Relaxed surfaces of Si2C3H6 (R-3c)

Miller indices refer to the conventional cell with roughly a = 5.4 Å, c = 21.6 Å. A slab's termination, or an adsorbate's site, needn't be the most stable one. Unless it was free, the lattice is the bulk crystal's, which may come from another functional.

A (10-14) slab (18 C, 36 H and 12 Si atoms), relaxed in r2SCAN with the first 28 atoms held:
66
Lattice="5.609 0 0 0 9.5732 0 0 0 24.4513" pbc="T T F"
H 2.391 3.934 10.048
H 3.218 8.72 10.048
C 0.813 0.607 10.437
C 4.796 5.394 10.437
H 3.218 2.067 10.826
H 2.391 6.854 10.826
H 1.494 0.198 11.192
Si 0 2.129 11.237
H 4.115 4.985 11.192
Si 0 6.916 11.237
H 3.701 0.682 11.719
C 3.8 1.774 11.707
H 1.908 5.469 11.719
C 1.809 6.56 11.707
C 0.996 2.727 12.744
H 0.897 3.818 12.732
C 4.613 7.513 12.744
H 4.712 8.605 12.732
Si 2.805 2.371 13.214
Si 2.805 7.158 13.214
H 4.299 4.303 13.259
H 1.31 9.089 13.259
H 0.413 2.434 13.625
H 5.196 7.22 13.625
C 3.618 3.894 14.014
C 1.991 8.68 14.014
H 5.196 0.567 14.403
H 0.413 5.353 14.403
H 3.32 8.614 6.524
H 0.448 8.332 7.188
C 2.161 1.409 7.548
H 1.072 1.472 7.526
H 5.134 2.69 7.478
H 4.608 4.351 7.468
Si 2.673 9.213 7.729
Si 2.799 2.908 8.095
C 4.586 3.428 8.069
H 1.348 7.168 8.116
C 1.081 8.231 8.078
H 2.018 5.143 8.841
C 1.805 4.107 9.122
C 3.825 9.133 9.229
H 3.848 0.62 9.486
Si 5.6 3.858 9.636
Si 0.016 8.672 9.606
H 1.484 1.032 9.688
H 4.127 5.81 9.674
Si 2.788 0.615 14.845
H 4.286 3.477 14.777
Si 2.814 5.429 14.816
H 1.32 8.255 14.764
H 4.566 8.668 14.965
C 4.588 0.154 15.222
C 0.999 5.18 15.329
H 0.787 4.144 15.61
H 1.457 2.12 16.336
C 1.723 1.056 16.373
C 3.827 5.859 16.382
Si 0.005 6.379 16.356
Si 0.132 0.074 16.722
H 1.733 7.815 16.926
C 0.644 7.878 16.903
H 3.806 4.937 16.983
H 3.279 6.597 16.973
H 2.356 0.955 17.263
H 5.093 0.673 17.927

A (10-14) slab (18 C, 36 H and 12 Si atoms), relaxed in r2SCAN:
66
Lattice="5.609 0 0 0 9.5732 0 0 0 23.4384" pbc="T T F"
H 1.357 3.459 5.62
H 4.252 8.246 5.62
H 0.929 1.716 5.933
H 4.68 6.502 5.933
C 1.501 2.583 6.243
C 4.108 7.37 6.243
H 4.138 4.375 7.19
H 1.471 9.161 7.19
Si 2.615 2.514 7.543
Si 2.994 7.301 7.543
C 3.633 3.986 8.08
C 1.976 8.772 8.08
H 5.16 0.751 8.516
H 0.449 5.537 8.516
H 4.434 3.593 8.71
H 1.175 8.379 8.71
Si 2.772 0.673 8.972
Si 2.837 5.459 8.972
H 0.872 4.05 9.27
H 4.737 8.837 9.27
C 4.605 0.349 9.374
C 1.004 5.136 9.374
C 1.806 1.211 10.508
H 1.925 2.298 10.538
C 3.803 5.997 10.508
H 3.684 7.085 10.538
Si 5.594 0.874 10.92
Si 0.015 5.66 10.92
H 4.1 2.8 10.961
H 1.509 7.586 10.961
H 2.371 0.867 11.381
H 3.238 5.654 11.381
C 4.779 2.393 11.719
C 0.83 7.18 11.719
H 2.371 3.919 12.057
H 3.238 8.706 12.057
H 4.1 1.987 12.477
Si 5.594 3.913 12.518
H 1.509 6.774 12.477
Si 0.015 8.699 12.518
H 1.925 2.488 12.901
C 1.806 3.576 12.931
H 3.684 7.275 12.901
C 3.803 8.362 12.931
C 4.605 4.437 14.064
C 1.004 9.224 14.064
H 0.872 0.736 14.168
H 4.737 5.523 14.168
Si 2.772 4.114 14.467
Si 2.837 8.9 14.467
H 4.434 1.194 14.728
H 1.175 5.981 14.728
H 5.16 4.036 14.923
H 0.449 8.822 14.923
C 3.633 0.801 15.358
C 1.976 5.588 15.358
Si 2.615 2.273 15.895
Si 2.994 7.059 15.895
H 4.138 0.412 16.249
H 1.471 5.198 16.249
C 1.501 2.204 17.195
C 4.108 6.99 17.195
H 0.929 3.071 17.505
H 4.68 7.858 17.505
H 1.357 1.327 17.818
H 4.252 6.114 17.818
